Relaxed structures from a DFT study of As on Si's site at the C core of the basal 90° Shockley partial in SiC (P63mc)

They can include metastable forms and reference structures, such as a clean host or a free molecule. Learned potentials proposed many of the starting structures, and made any amorphous part.

The defect in the dipole's cell (AsC448Si447, charge -1), relaxed in r2SCAN:
896
Lattice="19.5527 -20.1928 -1.5565 17.7566 20.1928 1.5522 0 0 12.3107" pbc="T T T"
C 8.882 -5.489 -0.053
Si 8.852 -2.375 -0.089
C 17.578 -17.964 -0.011
Si 19.371 -17.343 -0.005
C 19.455 -15.449 -0.007
Si 15.94 -14.792 -0.01
Si 21.246 -14.826 -0.007
C 15.97 -12.902 -0.011
C 21.284 -12.922 -0.01
Si 14.206 -12.269 -0.012
Si 19.513 -12.287 -0.011
Si 24.855 -12.314 -0.016
C 14.204 -10.396 -0.014
C 19.521 -10.395 -0.012
C 24.866 -10.401 -0.013
Si 12.428 -9.78 -0.015
Si 17.742 -9.762 -0.013
Si 23.085 -9.757 -0.012
Si 28.434 -9.764 -0.015
C 12.409 -7.907 -0.02
C 17.721 -7.871 -0.014
C 23.077 -7.846 -0.012
C 28.442 -7.833 -0.009
Si 8.883 -7.338 -0.032
Si 14.167 -7.269 -0.017
Si 19.489 -7.239 -0.013
Si 24.858 -7.2 -0.01
Si 30.234 -7.208 -0.017
C 14.124 -5.395 -0.018
C 19.438 -5.35 -0.014
C 24.83 -5.287 -0.006
C 30.259 -5.29 -0.021
Si 5.407 -4.814 -0.009
Si 10.628 -4.825 -0.033
Si 15.868 -4.739 -0.016
Si 21.202 -4.706 -0.014
Si 32.079 -4.69 -0.011
Si 26.619 -4.62 0.029
C 10.598 -2.974 -0.04
C 5.486 -2.927 -0.001
C 15.768 -2.851 -0.014
C 21.09 -2.811 -0.018
C 32.161 -2.784 -0.015
Si 3.787 -2.237 0.022
Si 13.971 -2.237 -0.023
Si 19.268 -2.197 -0.015
Si 24.644 -2.117 0.008
Si 30.374 -2.108 -0.029
C 13.778 -0.356 0.005
C 19.066 -0.312 -0.013
C 36.007 -0.304 -0.003
C 26.566 -2.685 0.089
C 4.052 -0.351 0.079
Si 5.979 0.211 0.154
Si 27.173 0.538 0.368
Si 9.328 0.216 1.335
C 8.035 -3.082 1.442
Si 25.083 0.535 1.399
C 20.23 -17.981 1.538
C 22.121 -15.468 1.535
C 16.807 -15.431 1.528
Si 23.923 -14.856 1.528
Si 18.585 -14.807 1.529
C 13.327 -12.879 1.528
C 18.623 -12.911 1.528
C 23.955 -12.942 1.525
Si 16.857 -12.278 1.527
Si 22.18 -12.297 1.528
C 11.549 -10.406 1.525
C 16.859 -10.395 1.525
C 22.192 -10.396 1.527
C 27.54 -10.41 1.524
Si 9.773 -9.801 1.524
Si 15.083 -9.769 1.524
Si 20.409 -9.762 1.527
Si 25.761 -9.757 1.526
C 9.763 -7.938 1.513
C 15.061 -7.887 1.52
C 20.392 -7.862 1.526
C 25.762 -7.834 1.528
Si 11.523 -7.303 1.518
Si 16.822 -7.251 1.523
Si 22.167 -7.226 1.527
Si 27.549 -7.19 1.534
C 6.242 -5.472 1.529
C 11.496 -5.439 1.514
C 16.771 -5.367 1.522
C 22.12 -5.332 1.526
C 27.557 -5.269 1.545
Si 8.016 -4.9 1.489
Si 13.23 -4.767 1.517
Si 18.525 -4.723 1.523
Si 23.893 -4.677 1.53
Si 29.384 -4.657 1.532
C 13.147 -2.88 1.521
C 18.413 -2.831 1.523
C 23.779 -2.783 1.531
C 29.454 -2.759 1.533
Si 11.363 -2.277 1.502
Si 16.605 -2.212 1.524
Si 21.942 -2.175 1.526
Si 33.115 -2.173 1.529
C 16.398 -0.327 1.541
C 21.701 -0.293 1.523
C 33.358 -0.28 1.502
Si 19.901 0.328 1.529
Si 35.159 0.336 1.526
Si 29.926 0.396 1.524
C 8.968 2.114 1.472
C 14.388 2.18 1.536
C 19.732 2.221 1.532
C 24.916 2.386 1.547
Si 10.758 2.756 1.515
Si 16.157 2.82 1.533
Si 21.474 2.865 1.533
Si 31.859 2.896 1.545
C 5.252 4.689 1.544
C 10.694 4.663 1.529
C 16.073 4.713 1.535
C 21.401 4.749 1.541
C 31.922 4.782 1.544
Si 7.061 5.303 1.519
Si 12.474 5.314 1.532
Si 17.841 5.354 1.537
Si 23.15 5.404 1.549
Si 28.428 5.461 1.548
C 7.079 7.227 1.531
C 12.447 7.227 1.537
C 17.801 7.25 1.54
C 23.121 7.282 1.546
C 28.428 7.325 1.542
Si 10.657 7.85 1.536
Si 16.015 7.868 1.539
Si 21.344 7.886 1.543
Si 26.653 7.919 1.548
C 10.659 9.771 1.541
C 16.008 9.764 1.543
C 21.329 9.763 1.542
C 26.645 9.779 1.539
Si 14.23 10.401 1.543
Si 19.558 10.395 1.543
Si 24.869 10.386 1.541
C 14.25 12.308 1.547
C 19.57 12.285 1.546
C 24.866 12.253 1.539
Si 16.039 12.929 1.547
Si 21.346 12.898 1.546
C 21.385 14.779 1.55
C 2.881 -2.874 1.552
Si 6.361 -2.368 1.564
Si 27.662 -2.093 1.606
C 11.129 -0.395 1.554
C 1.339 -0.319 1.557
Si 3.154 0.296 1.574
Si 14.563 0.284 1.55
C 3.354 2.189 1.56
C 30.084 2.289 1.558
Si 5.188 2.782 1.558
Si 26.666 2.992 1.6
C 26.668 4.848 1.572
C 16.092 14.823 1.551
Si 17.889 15.448 1.553
C 17.999 17.344 1.561
Si 16.253 17.994 1.556
C 28.156 -0.239 1.736
C 6.712 -0.54 1.834
C 8.245 -0.541 2.6
Si 8.791 -2.366 2.945
C 8.877 -5.495 3.039
Si 10.611 -4.821 3.045
C 10.565 -2.931 3.049
Si 24.686 -2.121 3.04
C 24.418 -0.238 2.995
C 30.818 -0.249 3.014
Si 22.562 0.36 3.041
Si 7.943 2.722 3.005
C 7.954 4.646 3.042
C 17.573 -17.963 3.068
Si 19.366 -17.341 3.073
C 19.452 -15.447 3.07
Si 15.951 -14.779 3.068
Si 21.242 -14.823 3.07
C 15.977 -12.894 3.067
C 21.283 -12.92 3.067
Si 14.209 -12.271 3.067
Si 19.512 -12.287 3.067
Si 24.856 -12.314 3.062
C 14.206 -10.399 3.064
C 19.52 -10.395 3.066
C 24.867 -10.4 3.065
Si 12.43 -9.785 3.061
Si 17.741 -9.763 3.064
Si 23.085 -9.758 3.066
Si 28.434 -9.763 3.065
C 12.414 -7.916 3.053
C 17.719 -7.872 3.063
C 23.077 -7.846 3.065
C 28.442 -7.832 3.074
Si 8.883 -7.345 3.055
Si 14.169 -7.273 3.056
Si 19.488 -7.24 3.064
Si 24.859 -7.201 3.067
Si 30.234 -7.207 3.075
C 14.128 -5.398 3.053
C 19.436 -5.352 3.063
C 24.833 -5.291 3.066
C 30.261 -5.29 3.084
Si 5.401 -4.825 3.079
Si 15.869 -4.74 3.059
Si 21.2 -4.708 3.064
Si 32.086 -4.698 3.075
Si 26.622 -4.622 3.074
C 5.474 -2.951 3.101
C 15.767 -2.849 3.062
C 21.084 -2.816 3.063
C 32.18 -2.802 3.08
C 26.574 -2.69 3.077
Si 3.773 -2.251 3.096
Si 13.969 -2.241 3.062
Si 19.265 -2.198 3.062
Si 30.411 -2.112 3.07
C 3.954 -0.353 3.128
C 13.704 -0.36 3.115
C 19.056 -0.314 3.06
C 35.995 -0.302 3.078
Si 11.821 0.222 3.143
Si 0.5 0.32 3.097
Si 17.254 0.312 3.065
Si 32.561 0.362 3.053
C 6.065 2.127 3.091
C 11.67 2.126 3.081
C 17.079 2.206 3.068
C 22.361 2.246 3.074
C 32.71 2.256 3.077
C 27.529 2.378 3.146
Si 2.489 2.827 3.099
Si 13.46 2.781 3.077
Si 18.831 2.843 3.069
Si 24.076 2.93 3.097
Si 34.485 2.872 3.078
Si 29.279 3.001 3.092
C 13.383 4.683 3.073
C 18.747 4.731 3.075
C 24.035 4.801 3.098
C 29.302 4.853 3.082
Si 9.763 5.277 3.065
Si 15.161 5.334 3.075
Si 20.504 5.373 3.078
Si 25.786 5.446 3.106
Si 31.072 5.44 3.082
C 9.76 7.208 3.074
C 15.125 7.239 3.078
C 20.466 7.262 3.081
C 25.772 7.312 3.09
Si 7.98 7.86 3.073
Si 13.335 7.859 3.078
Si 18.685 7.877 3.079
Si 23.996 7.904 3.085
Si 29.312 7.924 3.081
C 13.333 9.767 3.082
C 18.673 9.764 3.081
C 23.984 9.769 3.08
Si 11.554 10.417 3.081
Si 16.899 10.398 3.082
Si 22.21 10.388 3.082
C 11.568 12.342 3.085
C 16.917 12.296 3.085
C 22.211 12.264 3.084
Si 13.365 12.95 3.084
Si 18.698 12.917 3.086
Si 23.984 12.862 3.08
C 18.749 14.806 3.091
C 13.409 14.851 3.086
Si 20.535 15.426 3.092
Si 15.219 15.466 3.089
C 15.324 17.365 3.091
Si 18.907 17.978 3.101
Si 5.749 0.232 3.193
Si 27.877 0.565 3.441
Si 8.315 0.203 4.355
C 8.046 -3.018 4.529
Si 29.97 0.542 4.472
C 8.793 2.078 4.532
C 20.225 -17.978 4.612
Si 22.034 -17.358 4.618
C 22.118 -15.463 4.609
C 16.805 -15.433 4.608
Si 18.585 -14.809 4.61
Si 23.919 -14.849 4.604
C 13.325 -12.887 4.606
C 18.623 -12.912 4.607
C 23.954 -12.938 4.601
Si 16.857 -12.278 4.607
Si 22.179 -12.296 4.605
C 11.552 -10.408 4.602
C 16.859 -10.395 4.605
C 22.191 -10.395 4.605
C 27.539 -10.411 4.602
Si 9.775 -9.809 4.601
Si 15.083 -9.768 4.602
Si 20.409 -9.76 4.604
Si 25.761 -9.756 4.604
C 9.767 -7.951 4.59
C 15.06 -7.886 4.598
C 20.393 -7.86 4.603
C 25.761 -7.832 4.607
Si 11.527 -7.316 4.587
Si 16.822 -7.251 4.6
Si 22.17 -7.224 4.604
Si 27.544 -7.181 4.613
C 6.251 -5.47 4.609
C 11.505 -5.455 4.577
C 16.771 -5.368 4.599
C 22.127 -5.326 4.603
C 27.535 -5.245 4.624
Si 8.017 -4.874 4.571
Si 13.245 -4.79 4.594
Si 18.525 -4.724 4.601
Si 23.905 -4.67 4.603
Si 29.338 -4.606 4.609
C 2.876 -2.869 4.633
C 13.18 -2.912 4.598
C 18.415 -2.833 4.601
C 23.814 -2.767 4.594
C 29.337 -2.631 4.605
Si 11.408 -2.36 4.612
Si 6.366 -2.305 4.633
Si 16.612 -2.214 4.6
Si 21.954 -2.173 4.594
Si 33.124 -2.174 4.61
C 1.346 -0.318 4.649
C 16.42 -0.328 4.602
C 21.706 -0.293 4.569
C 33.356 -0.282 4.607
Si 14.607 0.288 4.61
Si 19.905 0.328 4.586
Si 35.154 0.338 4.619
Si 25.123 0.386 4.596
C 3.363 2.188 4.646
C 14.41 2.183 4.606
C 19.73 2.221 4.605
C 24.962 2.285 4.629
C 30.142 2.392 4.621
Si 10.69 2.68 4.597
Si 5.201 2.78 4.644
Si 16.17 2.825 4.607
Si 21.469 2.865 4.61
Si 31.893 2.939 4.618
C 10.658 4.62 4.608
C 5.256 4.687 4.626
C 16.079 4.716 4.612
C 21.399 4.751 4.616
C 26.666 4.834 4.648
C 31.942 4.811 4.619
Si 7.066 5.293 4.6
Si 12.456 5.294 4.61
Si 17.845 5.356 4.614
Si 23.145 5.417 4.624
Si 28.429 5.45 4.631
C 7.081 7.222 4.61
C 12.438 7.216 4.615
C 17.803 7.252 4.618
C 23.118 7.29 4.623
C 28.428 7.317 4.623
Si 10.655 7.853 4.613
Si 16.017 7.87 4.617
Si 21.342 7.889 4.621
Si 26.654 7.916 4.626
C 10.658 9.772 4.618
C 16.008 9.765 4.62
C 21.327 9.764 4.621
C 26.645 9.775 4.617
Si 14.23 10.404 4.62
Si 19.557 10.395 4.621
Si 24.869 10.383 4.619
C 24.865 12.25 4.617
C 14.25 12.311 4.623
C 19.567 12.284 4.625
Si 16.039 12.929 4.624
Si 21.343 12.894 4.624
C 16.091 14.824 4.628
C 21.379 14.773 4.63
Si 17.888 15.45 4.63
C 17.996 17.348 4.637
Si 16.248 17.994 4.633
Si 27.382 -2.065 4.672
C 6.566 -0.408 4.742
Si 3.167 0.296 4.679
Si 26.672 2.974 4.674
C 11.023 -0.53 4.809
C 26.898 -0.233 4.797
C 9.485 -0.557 5.539
Si 8.973 -2.391 5.989
C 17.577 -17.964 6.145
C 19.455 -15.448 6.149
Si 15.94 -14.793 6.146
Si 21.244 -14.825 6.15
C 15.971 -12.903 6.144
C 21.284 -12.921 6.146
Si 14.207 -12.271 6.143
Si 19.513 -12.287 6.145
Si 24.855 -12.314 6.14
C 14.205 -10.398 6.141
C 19.521 -10.395 6.143
C 24.866 -10.401 6.143
Si 12.43 -9.785 6.141
Si 17.742 -9.762 6.142
Si 23.085 -9.757 6.143
Si 28.434 -9.764 6.141
C 12.412 -7.913 6.135
C 17.72 -7.871 6.14
C 23.077 -7.846 6.144
C 28.442 -7.833 6.147
Si 8.884 -7.356 6.125
Si 14.17 -7.275 6.139
Si 19.489 -7.24 6.141
Si 24.858 -7.2 6.146
Si 30.234 -7.207 6.139
C 8.89 -5.511 6.101
C 14.13 -5.401 6.137
C 19.438 -5.351 6.14
C 24.83 -5.288 6.149
C 30.259 -5.289 6.135
Si 10.645 -4.884 6.135
Si 5.402 -4.818 6.144
Si 15.874 -4.744 6.139
Si 21.203 -4.707 6.14
Si 32.079 -4.69 6.145
C 10.655 -3.056 6.138
C 15.78 -2.855 6.141
C 21.093 -2.812 6.136
C 32.16 -2.784 6.14
Si 13.992 -2.248 6.141
Si 19.273 -2.197 6.137
Si 30.374 -2.108 6.127
C 13.809 -0.361 6.15
C 19.079 -0.312 6.133
C 24.239 -0.262 6.099
C 30.64 -0.216 6.079
Si 17.27 0.313 6.138
Si 22.496 0.35 6.122
Si 32.494 0.372 6.126
C 11.702 2.124 6.128
C 17.084 2.207 6.145
C 22.351 2.245 6.145
Si 7.959 2.716 6.114
Si 13.478 2.795 6.138
Si 18.835 2.842 6.147
C 7.961 4.642 6.138
C 13.389 4.691 6.147
Si 9.764 5.28 6.144
Si 15.166 5.339 6.15
Si 19.369 -17.342 6.151
Si 26.619 -4.62 6.185
C 5.474 -2.933 6.154
C 26.566 -2.685 6.245
Si 3.777 -2.242 6.177
Si 24.644 -2.117 6.163
C 4.034 -0.348 6.241
C 36 -0.304 6.152
Si 12.01 0.226 6.188
Si 0.486 0.323 6.171
C 6.096 2.14 6.203
C 32.698 2.258 6.156
C 27.518 2.354 6.225
Si 24.069 2.934 6.151
Si 29.27 2.949 6.175
Si 34.481 2.869 6.16
C 18.749 4.73 6.153
C 24.032 4.803 6.156
C 29.296 4.821 6.168
Si 20.506 5.373 6.156
Si 25.786 5.444 6.18
Si 31.065 5.428 6.16
C 9.761 7.211 6.151
C 15.128 7.242 6.154
C 20.467 7.261 6.159
C 25.772 7.31 6.167
Si 7.98 7.86 6.15
Si 13.337 7.858 6.152
Si 18.686 7.878 6.158
Si 23.996 7.902 6.163
Si 29.313 7.924 6.159
C 13.335 9.765 6.157
C 18.672 9.764 6.16
C 23.984 9.767 6.159
Si 11.556 10.412 6.158
Si 16.899 10.398 6.159
Si 22.211 10.388 6.16
C 11.573 12.331 6.163
C 16.916 12.297 6.163
C 22.214 12.266 6.162
Si 13.368 12.947 6.164
Si 18.697 12.917 6.164
Si 23.99 12.862 6.158
C 13.414 14.847 6.168
C 18.746 14.806 6.169
Si 20.532 15.427 6.171
Si 15.221 15.465 6.168
C 15.329 17.363 6.172
Si 18.903 17.978 6.182
Si 5.915 0.241 6.31
Si 27.173 0.538 6.524
Si 9.453 0.198 7.372
C 8.06 -3.044 7.527
Si 8.026 -4.886 7.62
Si 25.082 0.534 7.555
C 8.983 2.085 7.594
C 20.229 -17.981 7.694
C 22.12 -15.468 7.691
C 16.807 -15.431 7.684
Si 23.923 -14.856 7.687
Si 18.585 -14.807 7.686
C 13.328 -12.88 7.683
C 18.624 -12.911 7.684
C 23.955 -12.942 7.682
Si 16.857 -12.278 7.682
Si 22.18 -12.297 7.684
C 11.551 -10.407 7.682
C 16.86 -10.395 7.68
C 22.192 -10.396 7.683
C 27.541 -10.412 7.679
Si 9.774 -9.804 7.681
Si 15.084 -9.77 7.681
Si 20.409 -9.762 7.682
Si 25.762 -9.758 7.681
C 9.765 -7.942 7.672
C 15.062 -7.889 7.677
C 20.392 -7.862 7.681
C 25.762 -7.834 7.684
Si 11.53 -7.318 7.681
Si 16.823 -7.252 7.679
Si 22.167 -7.227 7.682
Si 27.549 -7.19 7.69
C 6.251 -5.464 7.678
C 11.51 -5.462 7.681
C 16.775 -5.369 7.678
C 22.12 -5.332 7.682
C 27.557 -5.269 7.701
Si 13.242 -4.778 7.677
Si 18.528 -4.725 7.679
Si 23.893 -4.677 7.685
Si 29.384 -4.657 7.688
C 2.872 -2.877 7.703
C 13.176 -2.892 7.68
C 18.423 -2.834 7.677
C 23.779 -2.783 7.687
C 29.454 -2.759 7.688
Si 6.364 -2.371 7.694
Si 11.405 -2.303 7.669
Si 16.621 -2.213 7.679
Si 21.942 -2.176 7.681
Si 33.113 -2.173 7.685
C 11.206 -0.417 7.71
C 1.323 -0.318 7.708
C 16.443 -0.328 7.675
C 21.702 -0.293 7.678
C 33.356 -0.28 7.658
Si 3.125 0.302 7.724
Si 14.636 0.29 7.688
Si 19.903 0.328 7.683
Si 35.157 0.337 7.683
Si 29.926 0.395 7.68
C 3.346 2.195 7.713
C 14.409 2.186 7.678
C 19.733 2.22 7.687
C 30.084 2.289 7.713
C 24.915 2.386 7.703
Si 5.178 2.801 7.709
Si 10.777 2.757 7.668
Si 16.169 2.826 7.684
Si 21.474 2.864 7.689
Si 31.859 2.896 7.7
C 5.248 4.7 7.699
C 10.695 4.662 7.68
C 16.079 4.718 7.689
C 21.402 4.749 7.696
C 26.668 4.847 7.728
C 31.922 4.782 7.699
Si 7.06 5.301 7.674
Si 12.477 5.316 7.688
Si 17.845 5.357 7.692
Si 23.151 5.403 7.704
Si 28.429 5.46 7.703
C 7.08 7.226 7.688
C 12.447 7.228 7.692
C 17.803 7.252 7.695
C 23.122 7.282 7.702
C 28.429 7.324 7.698
Si 10.657 7.851 7.692
Si 16.017 7.87 7.695
Si 21.344 7.886 7.699
Si 26.653 7.917 7.704
C 10.659 9.771 7.697
C 16.008 9.765 7.698
C 21.329 9.763 7.699
C 26.645 9.775 7.696
Si 14.23 10.401 7.698
Si 19.558 10.395 7.699
Si 24.868 10.382 7.697
C 24.865 12.246 7.695
C 14.25 12.308 7.702
C 19.569 12.284 7.702
Si 16.038 12.928 7.703
Si 21.345 12.896 7.701
C 16.09 14.822 7.707
C 21.382 14.776 7.705
Si 17.886 15.448 7.709
C 17.993 17.344 7.716
Si 16.248 17.994 7.711
Si 27.662 -2.093 7.761
Si 26.665 2.992 7.755
C 6.753 -0.534 7.926
C 28.156 -0.239 7.892
C 8.278 -0.587 8.577
Si 8.813 -2.384 9.069
Si 7.945 2.706 9.138
C 17.573 -17.964 9.224
Si 19.367 -17.342 9.23
C 19.453 -15.448 9.226
Si 15.95 -14.779 9.224
Si 21.243 -14.825 9.227
C 15.977 -12.895 9.223
C 21.283 -12.922 9.223
Si 14.209 -12.272 9.223
Si 19.512 -12.287 9.223
Si 24.858 -12.317 9.218
C 14.206 -10.4 9.221
C 19.52 -10.395 9.222
C 24.868 -10.402 9.22
Si 12.431 -9.786 9.221
Si 17.741 -9.764 9.221
Si 23.086 -9.759 9.221
Si 28.434 -9.764 9.221
C 12.416 -7.918 9.217
C 17.72 -7.872 9.219
C 23.077 -7.847 9.221
C 28.442 -7.833 9.229
Si 8.882 -7.334 9.206
Si 14.171 -7.273 9.216
Si 19.488 -7.24 9.22
Si 24.859 -7.202 9.222
Si 30.234 -7.208 9.231
C 8.876 -5.478 9.183
C 14.133 -5.4 9.213
C 19.436 -5.352 9.22
C 24.833 -5.291 9.222
C 30.261 -5.29 9.239
Si 5.401 -4.824 9.226
Si 10.619 -4.818 9.202
Si 15.874 -4.741 9.217
Si 21.2 -4.708 9.22
Si 32.086 -4.698 9.231
Si 26.622 -4.622 9.229
C 5.474 -2.951 9.232
C 10.573 -2.938 9.187
C 15.783 -2.853 9.216
C 21.085 -2.817 9.219
C 32.18 -2.802 9.236
C 26.574 -2.689 9.232
Si 3.77 -2.252 9.238
Si 13.993 -2.233 9.222
Si 19.267 -2.199 9.22
Si 24.685 -2.121 9.196
Si 30.411 -2.112 9.226
C 13.819 -0.35 9.208
C 19.06 -0.315 9.217
C 35.993 -0.302 9.234
C 24.416 -0.238 9.152
C 30.818 -0.249 9.171
Si 17.259 0.311 9.223
Si 22.559 0.359 9.198
Si 32.561 0.362 9.209
C 6.066 2.131 9.226
C 11.706 2.135 9.207
C 17.079 2.206 9.224
C 22.36 2.246 9.231
C 32.71 2.256 9.233
Si 13.477 2.79 9.223
Si 18.831 2.843 9.225
Si 34.485 2.872 9.235
Si 29.279 3.001 9.248
C 7.961 4.63 9.193
C 13.393 4.691 9.226
C 18.748 4.731 9.23
C 29.302 4.853 9.238
Si 9.768 5.271 9.219
Si 15.167 5.339 9.23
Si 20.505 5.373 9.234
Si 31.072 5.439 9.237
C 9.761 7.205 9.229
C 15.128 7.243 9.233
C 20.467 7.262 9.236
C 25.772 7.311 9.247
Si 7.981 7.858 9.228
Si 13.337 7.859 9.234
Si 18.686 7.878 9.235
Si 23.996 7.904 9.241
Si 29.312 7.923 9.238
C 13.333 9.767 9.237
C 18.673 9.764 9.237
C 23.984 9.769 9.237
Si 11.554 10.417 9.236
Si 16.899 10.398 9.237
Si 22.211 10.389 9.238
C 11.568 12.342 9.24
C 16.916 12.296 9.241
C 22.214 12.267 9.239
Si 13.365 12.95 9.24
Si 18.697 12.916 9.242
Si 23.989 12.865 9.234
C 18.746 14.805 9.246
C 13.409 14.851 9.242
Si 20.532 15.424 9.245
Si 15.218 15.466 9.245
C 15.322 17.365 9.247
C 3.939 -0.354 9.253
Si 5.722 0.248 9.274
Si 11.967 0.225 9.264
Si 0.497 0.32 9.255
C 27.529 2.378 9.302
Si 2.488 2.827 9.257
Si 24.075 2.929 9.253
C 24.035 4.801 9.254
Si 25.786 5.446 9.262
Si 18.899 17.978 9.254
Si 27.877 0.565 9.597
As 8.38 0.155 10.571
Si 29.97 0.542 10.628
C 9.765 -7.939 10.744
Si 11.525 -7.302 10.747
C 11.5 -5.439 10.738
Si 8.015 -4.855 10.719
Si 13.24 -4.77 10.748
C 8.04 -2.994 10.663
C 13.166 -2.904 10.745
Si 11.387 -2.253 10.736
C 11.254 -0.452 10.738
C 21.701 -0.294 10.728
Si 19.899 0.327 10.747
C 8.81 2.102 10.696
Si 10.727 2.658 10.74
C 20.231 -17.98 10.767
C 22.121 -15.468 10.764
C 16.805 -15.433 10.763
Si 23.924 -14.857 10.76
Si 18.585 -14.809 10.765
C 13.324 -12.886 10.762
C 18.623 -12.912 10.763
C 23.955 -12.943 10.757
Si 16.857 -12.278 10.762
Si 22.18 -12.298 10.76
C 11.55 -10.406 10.759
C 16.859 -10.395 10.761
C 22.192 -10.396 10.76
C 27.54 -10.413 10.756
Si 9.774 -9.801 10.756
Si 15.083 -9.767 10.759
Si 20.41 -9.761 10.76
Si 25.762 -9.757 10.759
C 15.061 -7.885 10.757
C 20.394 -7.86 10.759
C 25.761 -7.832 10.762
Si 16.822 -7.251 10.758
Si 22.17 -7.224 10.76
Si 27.544 -7.181 10.768
C 6.252 -5.461 10.759
C 16.772 -5.368 10.757
C 22.127 -5.326 10.759
C 27.535 -5.246 10.78
Si 18.525 -4.724 10.758
Si 23.904 -4.67 10.759
Si 29.338 -4.606 10.764
C 2.884 -2.868 10.785
C 18.416 -2.833 10.759
C 23.813 -2.767 10.75
C 29.337 -2.631 10.761
Si 6.352 -2.305 10.764
Si 16.613 -2.214 10.76
Si 21.953 -2.173 10.752
Si 33.125 -2.174 10.766
Si 27.381 -2.065 10.827
C 6.476 -0.402 10.792
C 1.353 -0.319 10.8
C 16.424 -0.329 10.765
C 33.357 -0.282 10.764
Si 3.181 0.29 10.832
Si 14.605 0.283 10.767
Si 35.156 0.337 10.776
Si 25.123 0.386 10.751
C 3.371 2.183 10.797
C 14.407 2.183 10.763
C 19.727 2.22 10.763
C 24.962 2.285 10.784
C 30.142 2.392 10.777
Si 5.211 2.766 10.799
Si 16.166 2.822 10.764
Si 21.467 2.864 10.766
Si 31.892 2.939 10.774
Si 26.672 2.974 10.829
C 10.662 4.61 10.757
C 5.26 4.678 10.781
C 16.08 4.715 10.768
C 21.398 4.75 10.773
C 26.666 4.834 10.804
C 31.942 4.811 10.775
Si 7.069 5.283 10.754
Si 12.46 5.291 10.764
Si 17.845 5.355 10.77
Si 23.144 5.416 10.78
Si 28.428 5.45 10.786
C 7.083 7.215 10.763
C 12.439 7.215 10.769
C 17.803 7.252 10.773
C 23.117 7.29 10.779
C 28.428 7.318 10.779
Si 10.656 7.85 10.768
Si 16.017 7.87 10.773
Si 21.342 7.89 10.776
Si 26.653 7.917 10.782
C 10.659 9.771 10.773
C 16.008 9.766 10.776
C 21.328 9.766 10.776
C 26.645 9.776 10.774
Si 14.23 10.403 10.775
Si 19.557 10.395 10.777
Si 24.869 10.386 10.775
C 14.25 12.311 10.778
C 19.568 12.284 10.78
C 24.866 12.254 10.772
Si 16.039 12.929 10.78
Si 21.344 12.895 10.779
C 16.091 14.824 10.783
C 21.38 14.773 10.782
Si 17.888 15.45 10.786
C 17.996 17.348 10.794
Si 16.248 17.994 10.789
C 26.898 -0.233 10.952
C 8.737 -0.589 12.182
C 30.64 -0.216 12.235
C 24.239 -0.262 12.254
Si 11.93 0.221 12.268
Si 0.498 0.32 12.327
Si 17.248 0.31 12.307
Si 22.495 0.35 12.278
Si 32.495 0.372 12.281
C 11.691 2.132 12.29
C 17.076 2.205 12.306
C 22.351 2.245 12.301
C 32.698 2.258 12.312
Si 7.956 2.714 12.298
Si 2.489 2.828 12.33
Si 13.466 2.786 12.296
Si 18.829 2.84 12.305
Si 24.069 2.934 12.306
Si 29.27 2.949 12.33
Si 34.481 2.869 12.316
C 7.965 4.639 12.293
C 13.388 4.688 12.303
C 18.747 4.729 12.309
C 24.032 4.803 12.312
C 29.296 4.822 12.324
Si 9.769 5.273 12.297
Si 15.164 5.336 12.305
Si 20.504 5.372 12.312
Si 25.785 5.444 12.335
Si 31.065 5.429 12.315
C 9.762 7.207 12.305
C 15.127 7.24 12.309
C 20.466 7.261 12.314
C 25.772 7.31 12.323
Si 7.982 7.857 12.304
Si 13.337 7.857 12.308
Si 18.685 7.877 12.313
Si 23.996 7.904 12.318
Si 29.312 7.926 12.315
C 13.335 9.764 12.312
C 18.672 9.764 12.315
C 23.984 9.77 12.314
Si 11.556 10.412 12.313
Si 16.899 10.398 12.315
Si 22.212 10.39 12.315
C 11.574 12.331 12.318
C 16.916 12.297 12.318
C 22.215 12.268 12.317
Si 13.368 12.947 12.32
Si 18.698 12.918 12.319
Si 23.991 12.868 12.313
C 13.415 14.847 12.324
C 18.749 14.807 12.323
Si 20.536 15.428 12.325
Si 15.222 15.465 12.324
C 15.33 17.363 12.328
Si 18.909 17.979 12.336
C 6.113 2.123 12.357
C 27.518 2.355 12.38
